Relaxed structures from a DFT study of these cases:
- MoO2Cl2 adsorbed on a full inhibitor layer of acetic acid (bound by AcOH → C2H3O2* + ½ H2; 6.7 per nm²) on bare Cu(111)
- the reaction [C2H3O2]* + MoO2Cl2 → Cl* + [C2H3O2]MoO2Cl* at a full inhibitor layer of acetic acid (bound by AcOH → C2H3O2* + ½ H2; 6.7 per nm²) on bare Cu(111)
- the reaction MoO2Cl2 → MoO2Cl* + Cl* at a full inhibitor layer of acetic acid (bound by AcOH → C2H3O2* + ½ H2; 6.7 per nm²) on bare Cu(111)
- MoO2Cl2 adsorbed on a full inhibitor layer of acetic acid (bound by AcOH → C2H3O2* + ½ H2; 6.7 per nm²), less one molecule per cell, on bare Cu(111)
- the reaction MoO2Cl2 → MoO2Cl* + Cl* at a full inhibitor layer of acetic acid (bound by AcOH → C2H3O2* + ½ H2; 6.7 per nm²), less one molecule per cell, on bare Cu(111)

They can include metastable forms and reference structures, such as a clean host or a free molecule. Learned potentials proposed many of the starting structures, and made any amorphous part.

A slab (C20Cl2Cu108H30MoO22), relaxed in r2SCAN+rVV10 with the first 54 atoms held:
183
Lattice="13.0813 0 0 -6.5407 11.3288 0 0 0 27.5" pbc="T T F"
Cu 2.907 0 6
Cu 7.267 0 6
Cu 11.628 0 6
Cu 0.727 1.259 6
Cu 5.087 1.259 6
Cu 9.448 1.259 6
Cu -1.454 2.518 6
Cu 2.907 2.518 6
Cu 7.267 2.518 6
Cu 0.727 3.776 6
Cu 5.087 3.776 6
Cu 9.448 3.776 6
Cu -1.454 5.035 6
Cu 2.907 5.035 6
Cu 7.267 5.035 6
Cu -3.634 6.294 6
Cu 0.727 6.294 6
Cu 5.087 6.294 6
Cu -1.454 7.553 6
Cu 2.907 7.553 6
Cu 7.267 7.553 6
Cu -3.634 8.811 6
Cu 0.727 8.811 6
Cu 5.087 8.811 6
Cu -5.814 10.07 6
Cu -1.453 10.07 6
Cu 2.907 10.07 6
Cu 1.454 0 8.055
Cu 5.814 0 8.055
Cu 10.174 0 8.055
Cu -0.727 1.259 8.055
Cu 3.634 1.259 8.055
Cu 7.994 1.259 8.055
Cu 1.454 2.518 8.055
Cu 5.814 2.518 8.055
Cu 10.174 2.518 8.055
Cu -0.727 3.776 8.055
Cu 3.634 3.776 8.055
Cu 7.994 3.776 8.055
Cu -2.907 5.035 8.055
Cu 1.454 5.035 8.055
Cu 5.814 5.035 8.055
Cu -0.727 6.294 8.055
Cu 3.634 6.294 8.055
Cu 7.994 6.294 8.055
Cu -2.907 7.553 8.055
Cu 1.454 7.553 8.055
Cu 5.814 7.553 8.055
Cu -5.087 8.811 8.055
Cu -0.727 8.811 8.055
Cu 3.634 8.811 8.055
Cu -2.907 10.07 8.055
Cu 1.454 10.07 8.055
Cu 5.814 10.07 8.055
Cu 10.893 1.231 10.118
Cu 2.186 1.266 10.111
Cu 6.519 1.26 10.109
Cu 0.004 2.49 10.088
Cu 4.344 2.525 10.14
Cu 8.719 2.489 10.134
Cu 6.541 3.738 10.114
Cu 2.166 3.78 10.124
Cu 10.881 3.761 10.093
Cu -0.006 5.03 10.105
Cu 4.358 5.03 10.106
Cu 8.711 5.014 10.12
Cu -2.194 6.28 10.134
Cu 2.165 6.276 10.148
Cu 6.558 6.273 10.08
Cu 4.329 7.544 10.07
Cu -4.354 7.551 10.099
Cu 2.148 8.787 10.099
Cu 6.546 8.775 10.105
Cu -0.02 10.033 10.125
Cu -4.368 10.06 10.117
Cu 4.333 10.061 10.051
Cu -2.186 11.314 10.129
Cu 2.159 11.322 10.076
Cu 6.536 11.291 10.112
Cu -0.005 7.538 10.16
Cu -2.16 8.8 10.15
Cu 5.099 6.383 12.043
Cu 5.028 8.838 12.026
Cu 2.93 0.005 12.122
Cu 0.683 1.221 12.108
Cu 5.064 1.301 12.141
Cu 11.586 2.42 12.09
Cu 0.725 3.753 12.117
Cu 9.43 3.751 12.141
Cu -1.489 5.001 12.118
Cu 7.234 4.983 12.116
Cu 9.41 6.27 12.141
Cu 7.294 7.512 12.144
Cu 2.897 7.573 12.136
Cu -3.59 8.838 12.108
Cu 2.849 10.06 12.055
Cu 0.709 11.316 12.059
Cu 5.08 11.277 12.137
Cu 9.46 1.202 12.171
Cu 7.286 2.443 12.201
Cu 2.882 2.558 12.171
Cu 5.106 3.802 12.16
Cu 2.951 5.055 12.17
Cu 0.736 6.261 12.193
Cu -1.448 7.51 12.196
Cu 0.721 8.826 12.225
Cu 7.257 9.971 12.167
Cu -1.432 10.101 12.238
O 1.65 0.392 13.706
O 4.814 9.97 13.829
Cl -0.769 3.517 13.905
O 6.153 4.646 13.906
O 8.502 6.81 13.915
O 9.254 0.369 14.006
O 5.527 6.782 13.958
O 4.951 1.354 14.084
O 2.512 2.813 14.101
O 9.237 3.922 14.072
O 3.199 4.937 14.126
O -1.534 6.926 14.081
O 2.975 7.777 14.07
O -3.539 8.785 14.057
O 6.934 9.374 14.135
O 7.564 2.433 14.172
O 0.554 6.134 14.165
O 1.043 8.907 14.187
O -1.25 10.468 14.18
C 5.781 5.693 14.529
C -4.027 7.759 14.576
C 5.771 9.547 14.561
C 5.213 0.285 14.701
C 8.358 3.257 14.694
C 2.834 3.876 14.7
C -0.555 6.407 14.695
C 1.996 8.256 14.7
C 1.294 0.422 14.913
C 9.635 0.46 15.184
O 0.132 0.871 15.194
O 10.708 1.102 15.503
H -3.505 10.716 15.518
H 1.447 10.622 15.824
C 5.655 5.629 16.02
H 5.006 8.216 15.954
C 5.453 9.21 15.982
C -4.336 11.248 15.969
C -0.778 6.065 16.141
C -3.997 7.62 16.066
C 5.471 0.425 16.178
C 8.298 3.49 16.176
C 2.782 3.84 16.2
H -1.63 5.385 16.198
C 1.971 7.982 16.182
H 6.372 1.025 16.289
H 4.733 6.126 16.318
H -3.728 6.6 16.335
H 1.951 6.899 16.301
C 2.25 11.204 16.265
H 5.66 4.6 16.368
H 8.242 4.563 16.354
H 4.716 9.893 16.396
H 1.827 3.422 16.518
H 6.493 6.165 16.47
H 8.082 7.823 16.452
H -3.296 8.327 16.504
H 2.546 0.773 16.558
H 4.659 0.977 16.647
H 7.44 2.996 16.627
H 9.214 3.133 16.648
H 3.576 3.18 16.558
H 2.916 4.828 16.63
H 0.088 5.575 16.576
H 6.342 9.201 16.606
H -1.031 6.968 16.699
H 2.881 8.349 16.654
H 1.101 8.425 16.661
H -4.882 10.599 16.652
H -0.94 10.786 16.657
H 8.39 0.701 16.854
Mo 12.163 1.397 16.901
H 2.837 10.611 16.963
O -0.232 2.931 17.056
O -0.035 0.311 17.85
Cl 10.442 1.665 18.469

A slab (C20Cl2Cu108H30MoO22), relaxed in r2SCAN+rVV10 with the first 54 atoms held:
183
Lattice="13.0813 0 0 -6.5407 11.3288 0 0 0 27.5" pbc="T T F"
Cu 2.907 0 6
Cu 7.267 0 6
Cu 11.628 0 6
Cu 0.727 1.259 6
Cu 5.087 1.259 6
Cu 9.448 1.259 6
Cu -1.454 2.518 6
Cu 2.907 2.518 6
Cu 7.267 2.518 6
Cu 0.727 3.776 6
Cu 5.087 3.776 6
Cu 9.448 3.776 6
Cu -1.454 5.035 6
Cu 2.907 5.035 6
Cu 7.267 5.035 6
Cu -3.634 6.294 6
Cu 0.727 6.294 6
Cu 5.087 6.294 6
Cu -1.454 7.553 6
Cu 2.907 7.553 6
Cu 7.267 7.553 6
Cu -3.634 8.811 6
Cu 0.727 8.811 6
Cu 5.087 8.811 6
Cu -5.814 10.07 6
Cu -1.453 10.07 6
Cu 2.907 10.07 6
Cu 1.454 0 8.055
Cu 5.814 0 8.055
Cu 10.174 0 8.055
Cu -0.727 1.259 8.055
Cu 3.634 1.259 8.055
Cu 7.994 1.259 8.055
Cu 1.454 2.518 8.055
Cu 5.814 2.518 8.055
Cu 10.174 2.518 8.055
Cu -0.727 3.776 8.055
Cu 3.634 3.776 8.055
Cu 7.994 3.776 8.055
Cu -2.907 5.035 8.055
Cu 1.454 5.035 8.055
Cu 5.814 5.035 8.055
Cu -0.727 6.294 8.055
Cu 3.634 6.294 8.055
Cu 7.994 6.294 8.055
Cu -2.907 7.553 8.055
Cu 1.454 7.553 8.055
Cu 5.814 7.553 8.055
Cu -5.087 8.811 8.055
Cu -0.727 8.811 8.055
Cu 3.634 8.811 8.055
Cu -2.907 10.07 8.055
Cu 1.454 10.07 8.055
Cu 5.814 10.07 8.055
Cu 8.682 0.006 10.105
Cu 6.513 1.247 10.126
Cu 10.891 1.241 10.115
Cu 2.178 1.256 10.099
Cu -0.013 2.492 10.092
Cu 4.337 2.507 10.12
Cu 8.713 2.502 10.135
Cu 6.539 3.741 10.132
Cu 2.153 3.768 10.106
Cu 10.872 3.76 10.105
Cu -0.017 5.03 10.101
Cu 4.373 5.036 10.07
Cu 2.17 6.271 10.111
Cu 6.565 6.26 10.077
Cu 8.718 7.541 10.127
Cu 4.356 7.552 10.077
Cu -2.162 8.79 10.131
Cu 2.161 8.772 10.088
Cu 6.537 8.784 10.107
Cu -4.375 10.049 10.115
Cu 0.007 10.023 10.115
Cu 4.338 10.057 10.061
Cu -2.188 11.306 10.115
Cu 6.529 11.29 10.11
Cu 8.725 5.029 10.157
Cu -2.198 6.288 10.16
Cu -0.001 7.538 10.154
Cu 5.119 6.331 12.042
Cu 2.852 10.056 12.037
Cu 0.664 1.216 12.087
Cu 11.592 2.446 12.11
Cu 0.716 3.749 12.124
Cu 5.081 3.783 12.12
Cu -1.496 5.015 12.127
Cu 2.948 5.034 12.089
Cu 7.248 4.978 12.143
Cu 2.953 7.521 12.101
Cu 7.265 7.518 12.127
Cu -3.587 8.826 12.115
Cu 5.02 8.855 12.092
Cu -1.421 10.049 12.142
Cu -3.609 11.313 12.103
Cu 0.702 11.29 12.139
Cu 5.064 11.276 12.129
Cu 9.414 1.181 12.166
Cu 5.008 1.305 12.153
Cu 7.251 2.444 12.192
Cu 2.829 2.535 12.152
Cu 9.427 3.75 12.165
Cu 0.774 6.23 12.157
Cu 9.424 6.312 12.242
Cu -1.389 7.514 12.206
Cu 0.803 8.76 12.232
Cu 7.258 9.978 12.173
O 1.719 0.544 13.67
O 4.022 4.618 13.806
O 6.01 7.042 13.794
O -0.454 10.719 13.846
Cl -0.777 3.638 13.942
O 4.856 9.825 13.936
O 10.401 1.155 13.958
O 3.185 7.468 14.048
O -3.355 8.919 14.048
O 7.528 2.347 14.15
O 2.627 2.923 14.149
O 9.264 3.765 14.108
O 6.834 5.002 14.101
O 0.732 6.097 14.128
O -1.195 7.227 14.14
O 4.876 1.232 14.171
O 9.094 6.769 14.162
O 1.404 8.823 14.162
O 7.061 9.597 14.163
C 6.361 6.065 14.545
C 5.557 0.279 14.605
C 3.431 3.775 14.576
C 5.908 9.678 14.643
C 8.345 3.145 14.702
C -0.294 6.547 14.707
C -3.634 7.863 14.685
C 2.297 8.097 14.68
H 1.788 11.223 14.847
C 1.421 0.63 14.888
C 10.21 0.877 15.155
O 0.255 1.047 15.207
H -3.551 10.72 15.519
C 2.571 11.304 15.595
H 3.02 10.32 15.717
C 2.411 0.226 15.91
H 3.076 1.081 16.043
C 3.799 3.831 16.023
C 6.185 6.246 16.018
C 5.821 0.154 16.075
O 10.958 1.313 16.104
H 4.862 3.586 16.094
C 5.742 9.598 16.133
C 8.243 3.339 16.189
H -1.47 5.725 16.249
C -0.507 6.23 16.158
H 5.162 6.568 16.21
C -3.57 7.945 16.185
C 2.306 7.946 16.181
H 6.558 0.915 16.333
H -0.319 10.498 16.309
H 8.539 4.356 16.437
H 3.661 4.845 16.395
H 2.174 6.89 16.416
H 6.859 7.035 16.352
H 5.219 8.675 16.367
H 7.231 3.133 16.533
H 0.272 5.579 16.544
H -2.644 8.44 16.476
H -4.397 8.564 16.536
H 5.142 10.426 16.502
H 8.723 0.287 16.562
H 3.202 3.146 16.615
H 6.402 5.332 16.559
H -3.629 6.959 16.639
H 3.27 8.254 16.586
H 1.515 8.529 16.647
H 6.705 9.604 16.637
H 4.924 0.356 16.655
H 8.938 2.675 16.704
O 0.892 3.185 16.702
H -0.564 7.15 16.741
Mo -0.392 2.097 16.857
H -4.601 11.317 16.861
O 0.087 0.996 18.039
Cl -1.819 3.512 18.019

A slab (C20Cu108H30O20), relaxed in r2SCAN+rVV10 with the first 54 atoms held:
178
Lattice="13.0813 0 0 -6.5407 11.3288 0 0 0 25" pbc="T T F"
Cu 2.907 0 6
Cu 7.267 0 6
Cu 11.628 0 6
Cu 0.727 1.259 6
Cu 5.087 1.259 6
Cu 9.448 1.259 6
Cu -1.454 2.518 6
Cu 2.907 2.518 6
Cu 7.267 2.518 6
Cu 0.727 3.776 6
Cu 5.087 3.776 6
Cu 9.448 3.776 6
Cu -1.454 5.035 6
Cu 2.907 5.035 6
Cu 7.267 5.035 6
Cu -3.634 6.294 6
Cu 0.727 6.294 6
Cu 5.087 6.294 6
Cu -1.454 7.553 6
Cu 2.907 7.553 6
Cu 7.267 7.553 6
Cu -3.634 8.811 6
Cu 0.727 8.811 6
Cu 5.087 8.811 6
Cu -5.814 10.07 6
Cu -1.453 10.07 6
Cu 2.907 10.07 6
Cu 1.454 0 8.056
Cu 5.814 0 8.056
Cu 10.174 0 8.056
Cu -0.727 1.259 8.056
Cu 3.634 1.259 8.056
Cu 7.994 1.259 8.056
Cu 1.454 2.518 8.056
Cu 5.814 2.518 8.056
Cu 10.174 2.518 8.056
Cu -0.727 3.776 8.056
Cu 3.634 3.776 8.056
Cu 7.994 3.776 8.056
Cu -2.907 5.035 8.056
Cu 1.454 5.035 8.056
Cu 5.814 5.035 8.056
Cu -0.727 6.294 8.056
Cu 3.634 6.294 8.056
Cu 7.994 6.294 8.056
Cu -2.907 7.553 8.056
Cu 1.454 7.553 8.056
Cu 5.814 7.553 8.056
Cu -5.087 8.811 8.056
Cu -0.727 8.811 8.056
Cu 3.634 8.811 8.056
Cu -2.907 10.07 8.056
Cu 1.454 10.07 8.056
Cu 5.814 10.07 8.056
Cu 0.007 10.045 10.041
Cu 4.341 0.011 10.096
Cu 8.701 0.003 10.087
Cu 6.524 1.235 10.116
Cu 2.173 1.269 10.098
Cu 10.892 1.255 10.094
Cu -0.018 2.514 10.127
Cu 8.721 2.509 10.107
Cu 6.526 3.739 10.114
Cu 10.884 3.764 10.143
Cu -0.004 5.032 10.148
Cu 8.72 5.023 10.099
Cu -2.196 6.27 10.12
Cu 6.528 6.295 10.111
Cu -0.022 7.507 10.103
Cu 4.347 7.521 10.139
Cu 8.703 7.54 10.103
Cu -2.186 8.791 10.056
Cu 2.183 8.761 10.062
Cu 6.534 8.799 10.104
Cu -4.363 10.051 10.095
Cu 4.369 10.052 10.073
Cu 6.528 11.315 10.097
Cu 4.37 2.511 10.168
Cu 2.159 3.772 10.151
Cu 4.346 5.008 10.168
Cu 2.175 6.253 10.172
Cu 0.712 8.776 12.033
Cu 2.886 10.027 12.019
Cu -1.432 10.054 12.007
Cu 9.403 1.195 12.132
Cu 0.678 1.277 12.108
Cu 7.276 2.426 12.125
Cu 2.917 2.509 12.127
Cu 7.252 5.024 12.06
Cu 9.383 6.291 12.128
Cu -1.467 7.571 12.124
Cu -3.58 8.822 12.101
Cu 5.064 8.832 12.118
Cu 7.266 10.039 12.11
Cu 0.736 11.217 12.115
Cu -3.573 11.299 12.114
Cu 5.062 11.282 12.112
Cu 5.099 1.199 12.212
Cu 11.581 2.519 12.175
Cu 5.15 3.743 12.239
Cu 0.663 3.762 12.187
Cu 9.388 3.778 12.174
Cu -1.509 5.045 12.158
Cu 0.691 6.312 12.225
Cu 5.102 6.289 12.163
Cu 2.898 7.558 12.17
Cu 7.272 7.581 12.168
Cu 2.887 5.016 12.25
O 1.506 0.076 13.497
O 10.902 1.185 13.573
O -2.427 8.316 13.874
O 7.799 1.973 14.017
O 2.903 2.534 14.047
O 7.382 8.437 14.035
O 5.248 9.09 14.045
O 0.318 10.589 13.977
O 0.267 3.578 14.109
O 8.91 3.903 14.088
O -1.47 4.985 14.093
O 5.417 6.241 14.088
O -3.753 6.528 14.079
O 0.66 6.883 14.142
O 2.68 7.86 14.091
O 5.205 0.767 14.154
O 5.62 4.01 14.181
O 2.844 4.769 14.232
C 8.28 2.97 14.643
C -3.026 7.406 14.57
C 6.309 8.752 14.634
C -0.513 11.284 14.645
C 2.835 3.604 14.715
C -0.599 4.297 14.69
C 5.547 5.154 14.713
C 1.645 7.459 14.687
C 1.359 0.127 14.834
C 10.678 1.17 14.906
H 2.479 11.174 14.963
H -3.518 10.16 15.146
H 4.033 10.368 15.096
O 0.316 0.467 15.342
C 3.477 11.252 15.408
H 3.318 0.529 15.455
O 10.94 2.125 15.593
C -3.954 11.059 15.586
C -2.797 7.428 16.049
C 8.089 3.003 16.131
C 6.292 8.763 16.135
C -0.511 11.069 16.133
C 2.766 3.42 16.205
C -0.549 4.388 16.185
C 5.626 5.274 16.211
H -1.731 7.273 16.222
C 1.604 7.68 16.174
H -0.902 10.069 16.335
H 7.084 2.662 16.372
H 1.937 2.75 16.432
H 0.174 5.168 16.443
H 2.102 8.616 16.423
H 3.687 2.932 16.533
H 8.269 4.005 16.512
H 6.546 5.802 16.47
H -3.364 6.638 16.534
H 0.583 7.675 16.548
H 5.393 8.253 16.477
H 7.183 8.287 16.539
H -3.069 8.403 16.458
H 6.243 9.801 16.471
H 0.514 11.104 16.503
H 3.397 11.293 16.494
H 5.415 0.48 16.641
H 8.816 2.33 16.585
H -0.231 3.44 16.608
H -1.528 4.657 16.572
H 4.789 5.881 16.554
H 2.155 6.863 16.648
H -4.186 10.917 16.64
H 5.613 4.305 16.699
H 2.642 4.365 16.727

A slab (C20Cl2Cu108H30MoO22), relaxed in r2SCAN+rVV10 with the first 54 atoms held:
183
Lattice="13.0813 0 0 -6.5407 11.3288 0 0 0 27.5" pbc="T T F"
Cu 2.907 0 6
Cu 7.267 0 6
Cu 11.628 0 6
Cu 0.727 1.259 6
Cu 5.087 1.259 6
Cu 9.448 1.259 6
Cu -1.454 2.518 6
Cu 2.907 2.518 6
Cu 7.267 2.518 6
Cu 0.727 3.776 6
Cu 5.087 3.776 6
Cu 9.448 3.776 6
Cu -1.454 5.035 6
Cu 2.907 5.035 6
Cu 7.267 5.035 6
Cu -3.634 6.294 6
Cu 0.727 6.294 6
Cu 5.087 6.294 6
Cu -1.454 7.553 6
Cu 2.907 7.553 6
Cu 7.267 7.553 6
Cu -3.634 8.811 6
Cu 0.727 8.811 6
Cu 5.087 8.811 6
Cu -5.814 10.07 6
Cu -1.453 10.07 6
Cu 2.907 10.07 6
Cu 1.454 0 8.055
Cu 5.814 0 8.055
Cu 10.174 0 8.055
Cu -0.727 1.259 8.055
Cu 3.634 1.259 8.055
Cu 7.994 1.259 8.055
Cu 1.454 2.518 8.055
Cu 5.814 2.518 8.055
Cu 10.174 2.518 8.055
Cu -0.727 3.776 8.055
Cu 3.634 3.776 8.055
Cu 7.994 3.776 8.055
Cu -2.907 5.035 8.055
Cu 1.454 5.035 8.055
Cu 5.814 5.035 8.055
Cu -0.727 6.294 8.055
Cu 3.634 6.294 8.055
Cu 7.994 6.294 8.055
Cu -2.907 7.553 8.055
Cu 1.454 7.553 8.055
Cu 5.814 7.553 8.055
Cu -5.087 8.811 8.055
Cu -0.727 8.811 8.055
Cu 3.634 8.811 8.055
Cu -2.907 10.07 8.055
Cu 1.454 10.07 8.055
Cu 5.814 10.07 8.055
Cu 2.168 1.247 10.143
Cu 6.518 1.241 10.101
Cu 10.912 1.238 10.105
Cu -0.007 2.49 10.139
Cu 8.715 2.492 10.075
Cu 2.155 3.746 10.092
Cu 10.888 3.747 10.085
Cu 6.529 3.755 10.082
Cu -0.011 5.04 10.098
Cu 4.357 5.013 10.104
Cu 8.717 5.027 10.088
Cu -2.195 6.306 10.071
Cu 2.18 6.251 10.086
Cu 6.521 6.297 10.11
Cu -0.002 7.541 10.102
Cu 4.354 7.543 10.102
Cu 8.708 7.536 10.129
Cu -2.202 8.799 10.141
Cu 2.182 8.798 10.095
Cu -0.017 10.053 10.094
Cu 4.375 10.077 10.12
Cu -2.222 11.315 10.116
Cu 2.174 11.305 10.055
Cu 4.348 2.509 10.155
Cu 6.549 8.793 10.156
Cu -4.385 10.048 10.177
Cu 6.549 11.307 10.188
Cu -1.498 5.022 12.035
Cu 9.446 1.23 12.059
Cu 7.247 2.46 12.1
Cu 11.578 2.537 12.148
Cu 9.417 3.743 12.093
Cu 0.646 3.804 12.11
Cu 2.922 4.957 12.101
Cu 7.259 5.018 12.06
Cu 9.463 6.245 12.13
Cu 0.742 6.28 12.14
Cu 5.054 6.271 12.13
Cu -1.428 7.537 12.136
Cu 2.885 7.493 12.082
Cu 0.706 8.822 12.11
Cu 5.036 8.783 12.107
Cu -1.481 10.034 12.119
Cu 2.905 10.035 12.103
Cu 0.722 11.318 12.073
Cu 11.633 0.04 12.212
Cu 0.736 1.282 12.223
Cu 5.065 1.263 12.158
Cu 2.904 2.524 12.173
Cu 5.152 3.748 12.177
Cu 7.267 7.464 12.204
Cu -3.644 8.763 12.189
Cu -3.674 11.316 12.181
Cu 7.214 10.005 12.279
O 8.22 3.233 13.737
O 1.912 6.826 13.846
O -1.149 11.237 13.759
Cl 8.695 0.02 13.895
O 2.825 3.794 13.901
O -2.644 5.491 13.87
O 4.799 8.943 14.013
O 2.787 0.029 14.144
O 11.272 2.619 14.097
O 5.638 4.119 14.083
O 0.636 4.211 14.064
O 4.775 6.181 14.07
O -1.101 7.085 14.071
O -3.678 8.433 14.119
O 0.935 8.816 14.083
O 11.545 0.402 14.165
O 1.019 1.393 14.192
O 7.625 7.064 14.157
O 6.865 9.783 14.249
C -1.756 6.124 14.537
C 1.574 7.851 14.544
C 1.759 4.009 14.578
C 11.375 1.518 14.713
C 5.198 5.157 14.661
C 8.537 7.742 14.716
C 5.761 9.381 14.706
C 1.892 0.678 14.752
C 8.025 3.117 14.981
H -1.532 9.062 15.032
C -1.299 11.183 15.004
O 7.349 2.138 15.416
H 8.497 5.102 15.469
O 5.201 0.943 15.694
C -1.388 9.884 15.722
H 9.72 3.912 15.849
C 8.649 4.109 15.888
H -1.168 4.611 15.861
C -1.457 5.66 15.931
H 3.066 7.591 16.011
C 2.015 7.877 15.975
C 1.903 4.055 16.068
C 11.213 1.532 16.208
C 5.225 5.179 16.162
C -4.479 7.756 16.221
C 5.541 9.359 16.193
C 1.905 0.593 16.252
H 2.254 5.054 16.337
H -0.454 9.73 16.272
H 10.17 1.295 16.444
H 2.655 3.342 16.399
H -0.648 6.245 16.36
H 1.875 8.867 16.406
H 4.537 9.72 16.41
H 6.244 5.397 16.488
H 1.441 7.145 16.548
H 5.608 8.323 16.535
H -2.195 9.943 16.45
H -4.719 10.872 16.534
H 2.864 0.945 16.635
H 11.453 2.508 16.627
H 0.951 3.87 16.559
H 4.957 4.207 16.57
H -2.341 5.732 16.562
H 4.565 5.951 16.551
H -3.444 7.707 16.557
H -4.879 8.714 16.553
H 11.831 0.763 16.665
H 1.092 1.164 16.692
H 8.011 6.96 16.667
H 6.278 9.958 16.722
H 8.283 4.029 16.907
Mo 6.534 1.414 17.165
O 7.87 0.441 17.5
O 6.707 2.893 17.967
Cl 4.968 0.49 18.623

A slab (C20Cl2Cu108H30MoO22), relaxed in r2SCAN+rVV10 with the first 54 atoms held:
183
Lattice="13.0813 0 0 -6.5407 11.3288 0 0 0 27.5" pbc="T T F"
Cu 2.907 0 6
Cu 7.267 0 6
Cu 11.628 0 6
Cu 0.727 1.259 6
Cu 5.087 1.259 6
Cu 9.448 1.259 6
Cu -1.454 2.518 6
Cu 2.907 2.518 6
Cu 7.267 2.518 6
Cu 0.727 3.776 6
Cu 5.087 3.776 6
Cu 9.448 3.776 6
Cu -1.454 5.035 6
Cu 2.907 5.035 6
Cu 7.267 5.035 6
Cu -3.634 6.294 6
Cu 0.727 6.294 6
Cu 5.087 6.294 6
Cu -1.454 7.553 6
Cu 2.907 7.553 6
Cu 7.267 7.553 6
Cu -3.634 8.811 6
Cu 0.727 8.811 6
Cu 5.087 8.811 6
Cu -5.814 10.07 6
Cu -1.453 10.07 6
Cu 2.907 10.07 6
Cu 1.454 0 8.055
Cu 5.814 0 8.055
Cu 10.174 0 8.055
Cu -0.727 1.259 8.055
Cu 3.634 1.259 8.055
Cu 7.994 1.259 8.055
Cu 1.454 2.518 8.055
Cu 5.814 2.518 8.055
Cu 10.174 2.518 8.055
Cu -0.727 3.776 8.055
Cu 3.634 3.776 8.055
Cu 7.994 3.776 8.055
Cu -2.907 5.035 8.055
Cu 1.454 5.035 8.055
Cu 5.814 5.035 8.055
Cu -0.727 6.294 8.055
Cu 3.634 6.294 8.055
Cu 7.994 6.294 8.055
Cu -2.907 7.553 8.055
Cu 1.454 7.553 8.055
Cu 5.814 7.553 8.055
Cu -5.087 8.811 8.055
Cu -0.727 8.811 8.055
Cu 3.634 8.811 8.055
Cu -2.907 10.07 8.055
Cu 1.454 10.07 8.055
Cu 5.814 10.07 8.055
Cu 2.168 1.243 10.142
Cu 6.52 1.239 10.098
Cu 10.913 1.242 10.103
Cu -0.004 2.491 10.141
Cu 4.349 2.501 10.138
Cu 8.718 2.49 10.072
Cu 2.156 3.743 10.087
Cu 10.885 3.749 10.083
Cu 6.54 3.756 10.079
Cu -0.01 5.035 10.102
Cu 4.355 5.015 10.086
Cu 8.698 5.027 10.112
Cu -2.2 6.3 10.069
Cu 2.177 6.251 10.082
Cu 6.525 6.289 10.111
Cu -0.001 7.539 10.1
Cu 8.71 7.535 10.125
Cu 4.351 7.55 10.087
Cu -2.201 8.796 10.141
Cu 2.179 8.803 10.09
Cu 6.549 8.792 10.148
Cu -0.017 10.051 10.094
Cu 4.374 10.082 10.111
Cu -2.221 11.309 10.112
Cu 2.174 11.308 10.053
Cu -4.384 10.043 10.177
Cu 6.551 11.307 10.187
Cu -1.497 5.02 12.036
Cu 9.457 1.226 12.059
Cu 7.251 2.451 12.093
Cu 11.591 2.542 12.146
Cu 5.134 3.732 12.123
Cu 9.419 3.744 12.09
Cu 0.665 3.805 12.121
Cu 2.927 4.958 12.085
Cu 7.224 5.014 12.13
Cu 9.456 6.242 12.134
Cu 0.741 6.277 12.142
Cu 5.026 6.306 12.094
Cu -1.428 7.534 12.128
Cu 2.874 7.506 12.066
Cu 0.707 8.823 12.113
Cu 5.039 8.799 12.093
Cu -1.474 10.034 12.119
Cu 2.91 10.04 12.097
Cu 0.73 11.314 12.075
Cu 11.643 0.046 12.203
Cu 0.751 1.283 12.227
Cu 5.072 1.254 12.152
Cu 2.918 2.519 12.164
Cu 7.267 7.476 12.18
Cu -3.637 8.76 12.192
Cu -3.665 11.31 12.182
Cu 7.222 10.008 12.279
O 8.335 3.114 13.726
O 1.944 6.829 13.833
O -1.134 11.22 13.786
Cl 8.708 0.007 13.907
O 2.932 3.806 13.906
O 5.996 4.389 13.887
O -2.647 5.491 13.892
O 4.795 8.962 14.001
O 2.801 0.003 14.149
O 11.361 2.627 14.105
O 0.736 4.203 14.077
O 4.769 6.241 14.062
O 7.617 7.05 14.131
O -1.081 7.066 14.056
O -3.675 8.403 14.124
O 0.946 8.806 14.091
O 11.569 0.403 14.153
O 1.054 1.392 14.201
O 6.872 9.77 14.252
C -1.747 6.121 14.541
C 1.6 7.846 14.541
C 1.863 4.011 14.585
C 5.37 5.275 14.57
C 11.449 1.52 14.712
C 8.532 7.711 14.705
C 5.759 9.381 14.7
C 1.917 0.663 14.759
C 8.086 3.02 14.96
H -1.49 9.011 15.014
C -1.304 11.136 15.022
O 7.216 2.185 15.35
H 8.594 4.928 15.638
O 5.169 0.881 15.743
H 9.89 3.767 15.67
C -1.393 9.827 15.718
C 8.834 3.894 15.896
H -1.048 4.654 15.857
C -1.431 5.673 15.937
H 3.083 7.527 16.007
C 2.046 7.861 15.97
C 2.01 4.049 16.075
C 5.372 5.108 16.055
C 11.342 1.525 16.212
C 8.584 7.692 16.21
C 5.53 9.345 16.186
C 1.921 0.563 16.259
H 4.899 4.158 16.302
H 2.436 5.016 16.348
H -0.482 9.689 16.31
H 2.704 3.277 16.402
H 6.393 5.05 16.428
H -0.68 6.32 16.383
H 1.948 8.858 16.395
H 4.536 9.734 16.401
H -2.233 9.858 16.412
H 10.313 1.27 16.488
H 4.842 5.922 16.545
H 1.439 7.159 16.547
H 5.562 8.302 16.511
H -4.817 10.852 16.52
H 2.91 0.807 16.648
H 11.989 0.76 16.633
H 11.587 2.5 16.628
H 1.047 3.928 16.567
H -2.326 5.654 16.555
H 7.977 6.894 16.631
H -3.466 7.622 16.554
H -4.888 8.648 16.559
H 1.168 1.205 16.706
H 6.281 9.912 16.731
H 8.609 3.687 16.938
Mo 6.535 1.409 17.149
O 7.983 0.587 17.428
O 6.591 2.907 17.929
Cl 5.151 0.315 18.669
